Relaxed structures from a DFT study of interstitial N at the (101) twin boundary in C54 TiSi2

They can include metastable forms and reference structures, such as a clean host or a free molecule. Learned potentials proposed many of the starting structures, and made any amorphous part.

A periodic cell (NSi112Ti56), relaxed in r2SCAN with the first 20 atoms held:
169
Lattice="8.228 4.885 0 -8.228 4.885 0 0 0 28.9399" pbc="T T T"
Si 2.457 2.661 0
Ti -3.067 2.868 0
Si -0.41 2.869 0
Si -6.571 5.103 0
Si 1.657 5.103 0
Si -3.704 5.312 0
Ti -1.047 5.31 0
Si 4.524 5.312 0
Ti 7.181 5.31 0
Si 2.457 7.546 0
Ti -3.067 7.753 0
Si -0.41 7.754 0
Ti 1.037 1.695 1.979
Ti -5.151 4.137 1.979
Ti 3.077 4.137 1.979
Ti 1.037 6.58 1.979
Ti 1.037 1.695 26.961
Ti -5.151 4.137 26.961
Ti 3.077 4.137 26.961
Ti 1.037 6.58 26.961
Si 0.291 4.135 2.034
Si -4.405 6.577 2.034
Si 3.823 6.577 2.035
Si 0.291 9.02 2.034
Si -1.76 1.705 2.063
Si -2.353 4.147 2.063
Si 5.875 4.148 2.063
Si -1.761 6.59 2.063
Si -0.307 0.541 4.12
Si -3.808 2.983 4.121
Ti -1.029 2.98 4.12
Si 1.762 2.955 4.088
Si 4.42 2.983 4.12
Si -5.877 5.398 4.089
Ti -3.086 5.424 4.121
Si -0.307 5.425 4.12
Si 2.352 5.397 4.089
Ti 5.142 5.424 4.121
Si 1.762 7.84 4.088
Ti -1.028 7.866 4.121
Si -2.362 1.819 6.19
Si 0.312 1.805 6.184
Si -4.427 4.248 6.184
Ti 1.026 4.245 6.165
Si 3.802 4.248 6.182
Si -1.755 4.26 6.187
Si 6.473 4.264 6.188
Ti -5.141 6.689 6.164
Si -2.36 6.705 6.189
Si 0.313 6.689 6.18
Ti 3.087 6.689 6.164
Ti 1.026 9.131 6.162
Si 2.364 3.078 8.245
Si -6.473 5.523 8.245
Si -3.807 5.53 8.249
Si 1.756 5.517 8.244
Si -0.313 7.973 8.241
Si 2.357 7.962 8.247
Ti -1.032 0.647 8.271
Ti -3.089 3.087 8.27
Si -0.314 3.082 8.252
Ti 5.138 3.092 8.269
Ti -1.024 5.525 8.26
Si 4.421 5.532 8.251
Si -1.76 1.939 10.348
Ti 1.037 1.917 10.328
Ti -5.149 4.358 10.325
Si -2.353 4.376 10.331
Si 0.315 4.354 10.312
Ti 3.082 4.356 10.326
Si 5.862 4.391 10.34
Si -4.416 6.8 10.322
Si -1.764 6.813 10.311
Ti 1.033 6.799 10.315
Si 3.81 6.795 10.318
Si 0.306 9.238 10.299
Si -0.279 0.772 12.388
Si -3.835 3.203 12.401
Si 1.757 3.201 12.398
Si 4.41 3.199 12.424
Si -5.87 5.647 12.39
Ti -3.062 5.629 12.414
Si -0.293 5.626 12.375
Si 2.362 5.64 12.391
Ti -1.041 8.083 12.386
Si 1.767 8.082 12.375
Ti -1.055 3.198 12.47
Ti 5.17 5.642 12.491
Ti 3.063 2.034 14.47
Si 0.393 2.053 14.47
Si -2.531 2.343 14.47
Ti -7.213 4.472 14.47
Si -4.505 4.487 14.47
Ti 1.034 4.489 14.47
Si 3.734 4.468 14.47
Si -1.626 4.684 14.47
Si 6.694 4.909 14.47
Si -2.53 6.949 14.47
Si 0.456 6.866 14.469
Ti 3.06 6.92 14.47
N -1.02 8.031 14.47
Ti 5.17 5.641 16.449
Si -3.834 3.203 16.538
Ti -1.055 3.198 16.471
Si 1.755 3.201 16.541
Si 4.411 3.199 16.515
Ti -3.063 5.629 16.526
Si 2.363 5.64 16.549
Si -0.28 0.772 16.551
Si -5.869 5.647 16.55
Si -0.294 5.626 16.564
Ti -1.04 8.083 16.553
Si 1.766 8.081 16.565
Si -1.76 1.939 18.591
Ti 1.037 1.918 18.612
Ti -5.149 4.359 18.615
Si -2.353 4.375 18.608
Si 0.314 4.355 18.627
Ti 3.081 4.356 18.613
Si 5.862 4.39 18.599
Si -4.416 6.8 18.617
Si -1.764 6.812 18.628
Ti 1.033 6.8 18.625
Si 3.809 6.795 18.622
Si 0.306 9.239 18.64
Ti -1.032 0.647 20.668
Ti -3.089 3.086 20.67
Si -0.314 3.082 20.688
Si 2.364 3.079 20.695
Ti 5.139 3.091 20.671
Si -6.474 5.523 20.695
Si -3.806 5.529 20.691
Ti -1.024 5.525 20.68
Si 1.755 5.518 20.696
Si 4.422 5.532 20.689
Si -0.313 7.972 20.699
Si 2.357 7.962 20.693
Si -2.363 1.819 22.75
Si 0.312 1.805 22.756
Si -4.428 4.248 22.756
Ti 1.026 4.245 22.775
Si 3.802 4.248 22.758
Si -1.754 4.26 22.752
Si 6.474 4.264 22.751
Ti -5.141 6.689 22.776
Si -2.36 6.704 22.75
Si 0.313 6.69 22.76
Ti 3.087 6.689 22.776
Ti 1.026 9.131 22.778
Si -0.308 0.54 24.819
Si -3.808 2.983 24.819
Ti -1.029 2.979 24.819
Si 4.42 2.983 24.82
Ti -3.086 5.423 24.819
Si -0.308 5.425 24.82
Ti 5.142 5.423 24.819
Ti -1.028 7.865 24.819
Si 1.761 2.956 24.852
Si -5.877 5.398 24.851
Si 2.352 5.398 24.852
Si 1.761 7.841 24.852
Si -1.759 1.705 26.877
Si -2.355 4.148 26.876
Si 0.291 4.135 26.906
Si 5.873 4.147 26.876
Si -4.405 6.577 26.906
Si -1.76 6.59 26.876
Si 3.823 6.577 26.905
Si 0.291 9.02 26.906

A periodic cell (NSi112Ti56), relaxed in r2SCAN with the first 20 atoms held:
169
Lattice="8.228 4.885 0 -8.228 4.885 0 0 0 28.9399" pbc="T T T"
Si 2.457 2.661 0
Ti -3.067 2.868 0
Si -0.41 2.869 0
Si -6.571 5.103 0
Si 1.657 5.103 0
Si -3.704 5.312 0
Ti -1.047 5.31 0
Si 4.524 5.312 0
Ti 7.181 5.31 0
Si 2.457 7.546 0
Ti -3.067 7.753 0
Si -0.41 7.754 0
Ti 1.037 1.695 1.979
Ti -5.151 4.137 1.979
Ti 3.077 4.137 1.979
Ti 1.037 6.58 1.979
Ti 1.037 1.695 26.961
Ti -5.151 4.137 26.961
Ti 3.077 4.137 26.961
Ti 1.037 6.58 26.961
Si 0.293 4.134 2.033
Si -4.405 6.576 2.035
Si 3.823 6.576 2.034
Si 0.293 9.019 2.034
Si -1.76 1.702 2.062
Si -2.352 4.145 2.062
Si 5.877 4.145 2.062
Si -1.758 6.587 2.062
Si -0.303 0.533 4.119
Si -3.801 2.978 4.118
Ti -1.021 2.974 4.118
Si 1.768 2.95 4.087
Si 4.428 2.978 4.119
Si -5.871 5.392 4.089
Ti -3.082 5.419 4.12
Si -0.303 5.42 4.12
Si 2.356 5.393 4.089
Ti 5.146 5.417 4.12
Si 1.768 7.835 4.088
Ti -1.021 7.858 4.116
Si -2.345 1.809 6.185
Si 0.325 1.796 6.177
Si -4.418 4.24 6.182
Ti 1.036 4.236 6.16
Si 3.81 4.238 6.183
Si 6.482 4.247 6.183
Si -1.746 4.254 6.184
Ti -5.13 6.68 6.163
Si -2.351 6.695 6.188
Si 0.325 6.68 6.179
Ti 3.101 6.679 6.162
Ti 1.034 9.121 6.164
Ti -1.005 0.62 8.248
Si -0.297 3.074 8.24
Si -6.461 5.503 8.244
Si 1.775 5.505 8.239
Si 4.445 5.515 8.246
Si 2.383 7.952 8.239
Ti -3.077 3.08 8.261
Si 2.375 3.062 8.251
Ti 5.154 3.073 8.277
Si -3.792 5.52 8.252
Ti -1.017 5.523 8.26
Si -0.295 7.953 8.25
Si -1.752 1.884 10.28
Ti 1.045 1.899 10.316
Ti -5.135 4.342 10.328
Ti 3.116 4.341 10.319
Si -2.327 4.362 10.323
Si 0.313 4.352 10.303
Si 5.894 4.353 10.346
Si -4.397 6.779 10.33
Ti 1.067 6.792 10.318
Si 3.826 6.787 10.315
Si 0.318 9.225 10.315
Si -1.712 6.798 10.37
Ti -1.038 3.093 12.343
Si -0.245 0.729 12.41
Si -3.825 3.181 12.413
Si 1.793 3.186 12.381
Si 4.408 3.183 12.425
Si -5.841 5.638 12.401
Si 2.396 5.62 12.387
Si -0.057 5.894 12.382
Si 1.781 8.098 12.409
Ti -2.976 5.62 12.504
Ti 5.198 5.627 12.456
Ti -1.054 8.142 12.504
N -1.011 4.788 13.289
Ti 0.949 4.487 14.437
Si 0.361 2.036 14.483
Ti 3.046 2.046 14.475
Si -2.455 2.184 14.489
Ti -7.163 4.52 14.48
Si -4.473 4.49 14.476
Si 3.692 4.483 14.466
Si 6.59 4.7 14.511
Ti 3.079 6.93 14.479
Si 0.421 7.012 14.53
Si -2.513 7.187 14.519
Si -1.879 4.538 14.738
Si -0.302 0.752 16.545
Si 1.733 3.224 16.544
Si 4.36 3.236 16.536
Si -0.324 5.647 16.548
Ti -3.119 5.692 16.522
Si 2.338 5.66 16.546
Ti 5.135 5.66 16.502
Ti -1.059 8.098 16.499
Si -3.843 3.219 16.555
Ti -1.043 3.167 16.569
Si -5.886 5.67 16.557
Si 1.752 8.103 16.555
Si -1.781 1.943 18.626
Ti 1.011 1.936 18.62
Ti -5.156 4.376 18.62
Si -2.372 4.394 18.614
Si 0.287 4.373 18.63
Ti 3.06 4.378 18.619
Si 5.855 4.391 18.602
Si -4.438 6.822 18.632
Si -1.776 6.837 18.608
Ti 1.012 6.814 18.614
Si 3.784 6.813 18.632
Si 0.29 9.253 18.627
Ti -1.04 0.655 20.679
Ti -3.106 3.102 20.682
Si -0.326 3.1 20.696
Si 2.346 3.093 20.696
Ti 5.126 3.103 20.677
Si -6.488 5.534 20.695
Si -3.817 5.544 20.693
Ti -1.04 5.546 20.677
Si 1.737 5.536 20.697
Si 4.411 5.542 20.692
Si -0.325 7.984 20.692
Si 2.348 7.976 20.695
Si -2.37 1.828 22.754
Si 0.303 1.815 22.758
Si -4.435 4.259 22.759
Si -1.763 4.271 22.754
Ti 1.016 4.256 22.78
Si 3.793 4.258 22.759
Si 6.465 4.27 22.754
Ti -5.151 6.7 22.778
Si -2.37 6.713 22.753
Si 0.302 6.7 22.759
Ti 3.077 6.7 22.777
Ti 1.018 9.14 22.778
Si -0.312 0.547 24.821
Si -3.814 2.988 24.821
Ti -1.034 2.987 24.82
Si 4.415 2.989 24.82
Ti -3.092 5.428 24.821
Si -0.312 5.432 24.822
Ti 5.137 5.428 24.822
Ti -1.034 7.872 24.82
Si 1.757 2.962 24.852
Si -5.881 5.404 24.853
Si 2.347 5.404 24.854
Si 1.757 7.847 24.853
Si -1.761 1.707 26.877
Si -2.356 4.15 26.877
Si 0.289 4.136 26.906
Si 5.872 4.15 26.877
Si -4.406 6.579 26.907
Si -1.761 6.592 26.877
Si 3.822 6.579 26.907
Si 0.289 9.021 26.906

A periodic cell (NSi112Ti56), relaxed in r2SCAN with the first 20 atoms held:
169
Lattice="8.228 4.885 0 -8.228 4.885 0 0 0 28.9399" pbc="T T T"
Si 2.457 2.661 0
Ti -3.067 2.868 0
Si -0.41 2.869 0
Si -6.571 5.103 0
Si 1.657 5.103 0
Si -3.704 5.312 0
Ti -1.047 5.31 0
Si 4.524 5.312 0
Ti 7.181 5.31 0
Si 2.457 7.546 0
Ti -3.067 7.753 0
Si -0.41 7.754 0
Ti 1.037 1.695 1.979
Ti -5.151 4.137 1.979
Ti 3.077 4.137 1.979
Ti 1.037 6.58 1.979
Ti 1.037 1.695 26.961
Ti -5.151 4.137 26.961
Ti 3.077 4.137 26.961
Ti 1.037 6.58 26.961
Si 0.291 4.134 2.034
Si -4.407 6.575 2.034
Si 3.821 6.576 2.034
Si 0.291 9.018 2.033
Si -1.764 1.7 2.061
Si -2.354 4.143 2.062
Si 5.874 4.143 2.063
Si -1.762 6.585 2.063
Si -0.315 0.529 4.118
Si -3.811 2.972 4.12
Ti -1.03 2.968 4.115
Si 1.759 2.951 4.09
Si 4.418 2.975 4.122
Si -5.879 5.39 4.091
Ti -3.094 5.415 4.117
Si -0.313 5.415 4.119
Si 2.348 5.392 4.091
Ti 5.137 5.412 4.119
Si 1.757 7.835 4.09
Ti -1.032 7.856 4.121
Si -2.368 1.801 6.183
Si 0.312 1.786 6.171
Si -4.437 4.234 6.178
Si -1.773 4.239 6.168
Ti 1.016 4.233 6.169
Si 3.793 4.24 6.183
Si 6.465 4.25 6.185
Ti -5.143 6.677 6.172
Si -2.364 6.691 6.188
Si 0.307 6.677 6.183
Ti 3.077 6.678 6.173
Ti 1.019 9.116 6.169
Si -0.33 3.035 8.227
Si -3.823 5.513 8.245
Ti -1.026 5.469 8.222
Ti -1.032 0.616 8.264
Ti -3.107 3.061 8.255
Si 2.361 3.071 8.252
Ti 5.131 3.089 8.279
Si -6.482 5.503 8.25
Si 1.743 5.513 8.26
Si 4.402 5.518 8.264
Si -0.327 7.943 8.267
Si 2.346 7.947 8.258
Si -1.918 6.71 10.149
Si -1.731 1.907 10.34
Ti 1.044 1.885 10.332
Ti -5.145 4.348 10.325
Si -2.366 4.291 10.306
Si 0.298 4.276 10.267
Ti 3.07 4.354 10.335
Si -4.411 6.804 10.35
Si 3.798 6.788 10.345
Si 0.296 9.251 10.326
Si 5.858 4.386 10.357
Ti 0.962 6.773 10.38
N -1.028 6.589 11.633
Si -0.232 0.807 12.448
Si -3.811 3.232 12.425
Si 1.784 3.183 12.407
Si -0.043 5.412 12.428
Si -5.832 5.64 12.402
Ti -2.971 5.684 12.394
Si 2.396 5.67 12.418
Si 1.822 8.101 12.424
Ti -1.049 3.164 12.458
Si 4.383 3.235 12.45
Ti 5.206 5.67 12.49
Ti -1.048 8.209 12.645
Si 0.409 2.066 14.491
Ti 3.08 2.056 14.479
Si -2.47 2.28 14.496
Ti -7.155 4.512 14.488
Si -4.458 4.514 14.487
Ti 1.066 4.503 14.489
Si 3.734 4.503 14.506
Si -1.671 4.712 14.46
Si 0.435 6.949 14.542
Ti 3.099 6.952 14.49
Si -2.463 7.109 14.517
Si 6.569 4.791 14.563
Si -3.812 3.238 16.543
Ti -1.03 3.248 16.471
Si 4.427 3.232 16.541
Ti -3.063 5.671 16.516
Si -0.288 5.682 16.546
Ti 5.155 5.686 16.505
Ti -1.024 8.128 16.484
Si -0.267 0.803 16.552
Si 1.776 3.229 16.562
Si -5.855 5.672 16.559
Si 2.374 5.672 16.564
Si 1.773 8.112 16.56
Ti 1.044 1.944 18.621
Si -1.747 1.971 18.592
Ti -5.132 4.389 18.626
Si -2.342 4.409 18.604
Si 0.322 4.383 18.624
Ti 3.096 4.386 18.623
Si 5.887 4.41 18.597
Si -4.41 6.827 18.628
Ti 1.044 6.827 18.623
Si 3.822 6.827 18.624
Si -1.746 6.854 18.596
Si 0.316 9.267 18.623
Ti -1.017 0.672 20.668
Ti -3.077 3.114 20.672
Si -0.3 3.112 20.689
Si 2.372 3.099 20.697
Ti 5.151 3.115 20.67
Si -6.466 5.541 20.695
Si 1.763 5.54 20.696
Si -3.794 5.555 20.69
Ti -1.015 5.557 20.669
Si 4.434 5.556 20.689
Si -0.3 7.998 20.689
Si 2.372 7.982 20.695
Si -2.355 1.837 22.749
Si -1.746 4.28 22.748
Si 6.482 4.281 22.748
Si -2.355 6.723 22.749
Si 0.318 1.823 22.756
Si -4.418 4.264 22.756
Ti 1.034 4.263 22.777
Si 3.81 4.264 22.756
Ti -5.135 6.705 22.778
Si 0.318 6.707 22.756
Ti 3.093 6.705 22.777
Ti 1.034 9.148 22.777
Si -0.301 0.551 24.819
Si -3.805 2.994 24.82
Ti -1.026 2.991 24.818
Si 4.423 2.994 24.82
Ti -3.08 5.434 24.817
Si -0.301 5.436 24.819
Ti 5.148 5.434 24.817
Ti -1.025 7.876 24.818
Si 1.765 2.965 24.853
Si -5.871 5.408 24.852
Si 2.357 5.407 24.852
Si 1.765 7.85 24.853
Si -1.757 1.71 26.876
Si 0.29 4.137 26.906
Si -2.354 4.152 26.876
Si 5.874 4.152 26.876
Si -4.403 6.579 26.905
Si -1.758 6.595 26.876
Si 3.825 6.579 26.905
Si 0.29 9.022 26.905

A periodic cell (NSi112Ti56), relaxed in r2SCAN with the first 20 atoms held:
169
Lattice="8.228 4.885 0 -8.228 4.885 0 0 0 28.9399" pbc="T T T"
Si 2.457 2.661 0
Ti -3.067 2.868 0
Si -0.41 2.869 0
Si -6.571 5.103 0
Si 1.657 5.103 0
Si -3.704 5.312 0
Ti -1.047 5.31 0
Si 4.524 5.312 0
Ti 7.181 5.31 0
Si 2.457 7.546 0
Ti -3.067 7.753 0
Si -0.41 7.754 0
Ti 1.037 1.695 1.979
Ti -5.151 4.137 1.979
Ti 3.077 4.137 1.979
Ti 1.037 6.58 1.979
Ti 1.037 1.695 26.961
Ti -5.151 4.137 26.961
Ti 3.077 4.137 26.961
Ti 1.037 6.58 26.961
Si 0.289 4.137 2.035
Si -4.402 6.579 2.036
Si 3.826 6.579 2.035
Si 0.289 9.022 2.035
Si -1.759 1.71 2.065
Si -2.352 4.153 2.064
Si 5.875 4.152 2.064
Si -1.759 6.595 2.065
Si -0.3 0.552 4.122
Si -3.805 2.995 4.121
Ti -1.026 2.992 4.123
Si 1.765 2.965 4.088
Si 4.422 2.996 4.121
Si -5.871 5.408 4.09
Ti -3.08 5.436 4.123
Si -0.3 5.438 4.122
Si 2.356 5.408 4.088
Ti 5.149 5.436 4.125
Ti -1.026 7.879 4.123
Si 1.765 7.85 4.088
Si -2.354 1.841 6.195
Si 0.318 1.823 6.186
Si -4.416 4.266 6.185
Si -1.748 4.283 6.191
Ti 1.034 4.263 6.164
Si 3.812 4.266 6.186
Si 6.483 4.285 6.196
Ti -5.135 6.708 6.165
Si -2.353 6.726 6.191
Si 0.318 6.709 6.184
Ti 3.095 6.707 6.162
Ti 1.037 9.149 6.164
Si 2.372 3.1 8.248
Si -6.468 5.545 8.247
Si 1.768 5.544 8.239
Si -3.791 5.556 8.249
Si -0.296 8.002 8.249
Si 2.374 7.988 8.245
Ti -1.022 0.679 8.282
Ti -3.072 3.117 8.282
Si -0.307 3.11 8.25
Ti 5.149 3.118 8.269
Ti -1.019 5.554 8.27
Si 4.431 5.561 8.255
Ti 1.043 1.952 10.325
Ti -5.117 4.394 10.313
Si 0.338 4.383 10.297
Ti 3.093 4.389 10.323
Si 5.888 4.418 10.348
Si -4.408 6.83 10.312
Ti 1.053 6.831 10.303
Si 3.84 6.826 10.325
Si -1.75 6.852 10.326
Si 0.307 9.277 10.313
Si -1.737 1.987 10.383
Si -2.352 4.417 10.361
Si -0.321 5.686 12.271
Si 1.862 8.179 12.301
Si -0.288 0.809 12.416
Si -3.78 3.233 12.446
Si 1.741 3.246 12.398
Si 4.372 3.222 12.388
Si -5.864 5.697 12.371
Si 2.353 5.683 12.385
Ti -1.042 8.127 12.409
Ti 5.15 5.648 12.47
Ti -3.056 5.681 12.484
Ti -1.044 3.268 12.551
Si 0.583 7.027 14.093
Ti -7.161 4.522 14.427
Ti 3.01 2.042 14.478
Si 0.369 2.058 14.486
Si -2.442 2.189 14.466
Si -4.524 4.488 14.474
Ti 1.033 4.53 14.486
Si 3.714 4.463 14.468
Si 6.605 4.638 14.453
Ti 3.101 6.915 14.459
Si -2.633 7.201 14.454
Si -1.609 4.874 14.559
N -0.334 6.096 15.214
Ti -1.032 7.989 16.426
Si -0.306 0.7 16.496
Ti -1.093 3.13 16.467
Si -3.846 3.171 16.501
Si 4.363 3.178 16.543
Si -5.91 5.626 16.546
Ti -3.165 5.616 16.511
Ti 5.149 5.602 16.461
Si 1.73 8.058 16.506
Si 1.691 3.208 16.56
Si 2.412 5.631 16.558
Si -0.376 5.499 16.859
Si -1.764 1.901 18.585
Ti 1.017 1.866 18.616
Ti -5.158 4.332 18.596
Si -2.383 4.334 18.593
Ti 3.088 4.337 18.628
Si 5.87 4.341 18.571
Si -4.439 6.773 18.619
Si -1.792 6.793 18.587
Ti 1.028 6.758 18.612
Si 3.807 6.779 18.611
Si 0.281 9.193 18.601
Si 0.38 4.272 18.751
Si -0.35 3.042 20.723
Ti -3.095 3.065 20.67
Si 2.352 3.05 20.694
Ti 5.128 3.068 20.663
Si -6.487 5.49 20.688
Si -3.818 5.507 20.685
Ti -1.038 5.501 20.664
Si 1.762 5.502 20.71
Si 4.421 5.508 20.682
Ti 7.193 5.494 20.656
Si -0.317 7.941 20.678
Si 2.36 7.941 20.684
Si -2.364 1.799 22.746
Si 6.468 4.243 22.744
Si -2.366 6.687 22.744
Si 0.317 1.779 22.762
Si -4.433 4.231 22.752
Si -1.763 4.245 22.75
Ti 1.02 4.224 22.779
Si 3.798 4.232 22.757
Ti -5.144 6.671 22.771
Si 0.306 6.669 22.751
Ti 3.084 6.674 22.771
Ti 1.021 9.109 22.771
Si -0.314 0.527 24.819
Si -3.809 2.971 24.817
Ti -1.03 2.968 24.816
Si 4.421 2.972 24.817
Si -5.878 5.388 24.849
Ti -3.09 5.412 24.817
Si -0.312 5.414 24.819
Si 2.348 5.389 24.85
Ti 5.139 5.411 24.816
Si 1.759 7.831 24.85
Ti -1.031 7.854 24.815
Si 1.761 2.947 24.853
Si -1.76 1.7 26.875
Si -2.356 4.143 26.875
Si 0.291 4.133 26.905
Si 5.873 4.143 26.876
Si -4.407 6.575 26.906
Si -1.76 6.585 26.876
Si 3.821 6.576 26.906
Si 0.292 9.018 26.905

A periodic cell (NSi112Ti56), relaxed in r2SCAN with the first 20 atoms held:
169
Lattice="8.228 4.885 0 -8.228 4.885 0 0 0 28.9399" pbc="T T T"
Si 2.457 2.661 0
Ti -3.067 2.868 0
Si -0.41 2.869 0
Si -6.571 5.103 0
Si 1.657 5.103 0
Si -3.704 5.312 0
Ti -1.047 5.31 0
Si 4.524 5.312 0
Ti 7.181 5.31 0
Si 2.457 7.546 0
Ti -3.067 7.753 0
Si -0.41 7.754 0
Ti 1.037 1.695 1.979
Ti -5.151 4.137 1.979
Ti 3.077 4.137 1.979
Ti 1.037 6.58 1.979
Ti 1.037 1.695 26.961
Ti -5.151 4.137 26.961
Ti 3.077 4.137 26.961
Ti 1.037 6.58 26.961
Si 0.29 4.134 2.034
Si -4.406 6.576 2.034
Si 3.821 6.576 2.033
Si 0.29 9.019 2.035
Si -1.762 1.704 2.064
Si -2.354 4.146 2.064
Si 5.874 4.146 2.064
Si -1.762 6.589 2.063
Si -0.313 0.537 4.119
Si 1.758 2.949 4.088
Si -3.81 2.978 4.12
Ti -1.033 2.978 4.123
Si 4.418 2.978 4.12
Si -5.882 5.391 4.086
Ti -3.091 5.419 4.122
Si -0.314 5.422 4.119
Si 2.346 5.39 4.085
Ti 5.136 5.418 4.123
Si 1.758 7.834 4.087
Ti -1.032 7.863 4.122
Si -2.367 1.816 6.194
Si 0.305 1.795 6.185
Si -4.437 4.236 6.18
Ti 1.017 4.234 6.16
Si 3.791 4.234 6.183
Si -1.763 4.259 6.194
Si 6.467 4.257 6.193
Ti -5.147 6.677 6.16
Si -2.37 6.701 6.193
Si 0.306 6.678 6.181
Ti 3.083 6.673 6.155
Ti 1.012 9.121 6.155
Si 2.347 3.061 8.236
Si -6.479 5.501 8.237
Si -3.815 5.52 8.246
Si 1.741 5.497 8.236
Si 4.418 5.514 8.243
Si 2.336 7.931 8.218
Si -0.326 7.962 8.24
Ti -1.032 0.638 8.277
Ti -3.103 3.079 8.274
Si -0.323 3.084 8.252
Ti 5.128 3.077 8.28
Ti -1.04 5.525 8.28
Ti 1.011 1.92 10.316
Ti -5.147 4.289 10.254
Ti 3.076 4.331 10.309
Si 0.277 4.35 10.332
Si 5.866 4.373 10.347
Si 3.79 6.75 10.306
Si -4.437 6.764 10.331
Ti 1.012 6.772 10.304
Si 0.281 9.219 10.302
Si -1.766 1.94 10.35
Si -2.367 4.38 10.353
Si -1.773 6.816 10.36
Si -6.126 5.51 12.144
Si -0.319 0.781 12.435
Si -3.824 3.12 12.368
Si 1.734 3.216 12.376
Si 4.402 3.232 12.425
Si 2.386 5.604 12.387
Si 1.776 7.984 12.355
Ti -1.056 3.21 12.463
Ti -3.148 5.631 12.479
Si -0.302 5.646 12.46
Ti 5.173 5.621 12.458
Ti -1.039 8.086 12.463
N -5.084 5.448 13.497
Ti -7.053 4.526 14.419
Si 0.383 2.064 14.477
Si -2.468 2.228 14.456
Ti 1.073 4.497 14.479
Si 3.774 4.531 14.488
Si -1.709 4.669 14.466
Si 6.601 4.673 14.475
Si 0.422 6.948 14.479
Ti 3.09 6.917 14.467
Si -2.426 7.132 14.484
Ti 3.071 2.148 14.551
Si -4.349 4.371 14.646
Si -0.258 0.777 16.516
Ti -1.033 3.213 16.468
Ti -3.057 5.66 16.492
Si -0.269 5.66 16.516
Ti 5.192 5.655 16.485
Ti -1.012 8.103 16.485
Si 1.803 8.116 16.546
Si 1.741 3.249 16.59
Si 4.445 3.236 16.578
Si -5.844 5.675 16.6
Si 2.389 5.668 16.562
Si -3.778 3.172 16.685
Ti 1.042 1.932 18.623
Si -1.734 1.958 18.595
Ti -5.133 4.369 18.638
Si -2.33 4.404 18.609
Si 0.314 4.378 18.622
Ti 3.098 4.37 18.631
Si 5.889 4.402 18.6
Si -4.412 6.816 18.639
Si -1.74 6.847 18.595
Ti 1.042 6.822 18.615
Si 0.322 9.257 18.618
Si 3.798 6.799 18.673
Ti -1.01 0.662 20.671
Ti -3.071 3.102 20.676
Si -0.295 3.104 20.69
Si 2.376 3.088 20.701
Ti 5.159 3.106 20.673
Si -6.46 5.532 20.701
Si -3.789 5.545 20.694
Ti -1.016 5.548 20.669
Si 1.761 5.53 20.694
Si 4.447 5.54 20.708
Si -0.296 7.988 20.687
Si 2.367 7.971 20.705
Si -1.746 4.273 22.749
Si -2.349 1.831 22.753
Si 0.32 1.816 22.759
Si -4.418 4.255 22.759
Ti 1.035 4.256 22.777
Si 3.809 4.255 22.761
Si 6.485 4.273 22.75
Ti -5.133 6.696 22.781
Si -2.351 6.717 22.751
Si 0.319 6.7 22.757
Ti 3.095 6.696 22.781
Ti 1.033 9.141 22.779
Si -0.301 0.547 24.821
Si -3.802 2.989 24.82
Ti -1.023 2.987 24.82
Si 4.426 2.989 24.821
Ti -3.08 5.43 24.819
Si -0.301 5.432 24.82
Ti 5.148 5.43 24.82
Ti -1.023 7.872 24.82
Si 1.767 2.961 24.853
Si -5.871 5.403 24.854
Si 2.357 5.404 24.854
Si 1.766 7.846 24.854
Si -1.758 1.708 26.876
Si 0.291 4.136 26.906
Si -2.353 4.15 26.876
Si 5.875 4.15 26.877
Si -4.403 6.578 26.906
Si -1.758 6.593 26.876
Si 3.825 6.578 26.906
Si 0.292 9.021 26.906
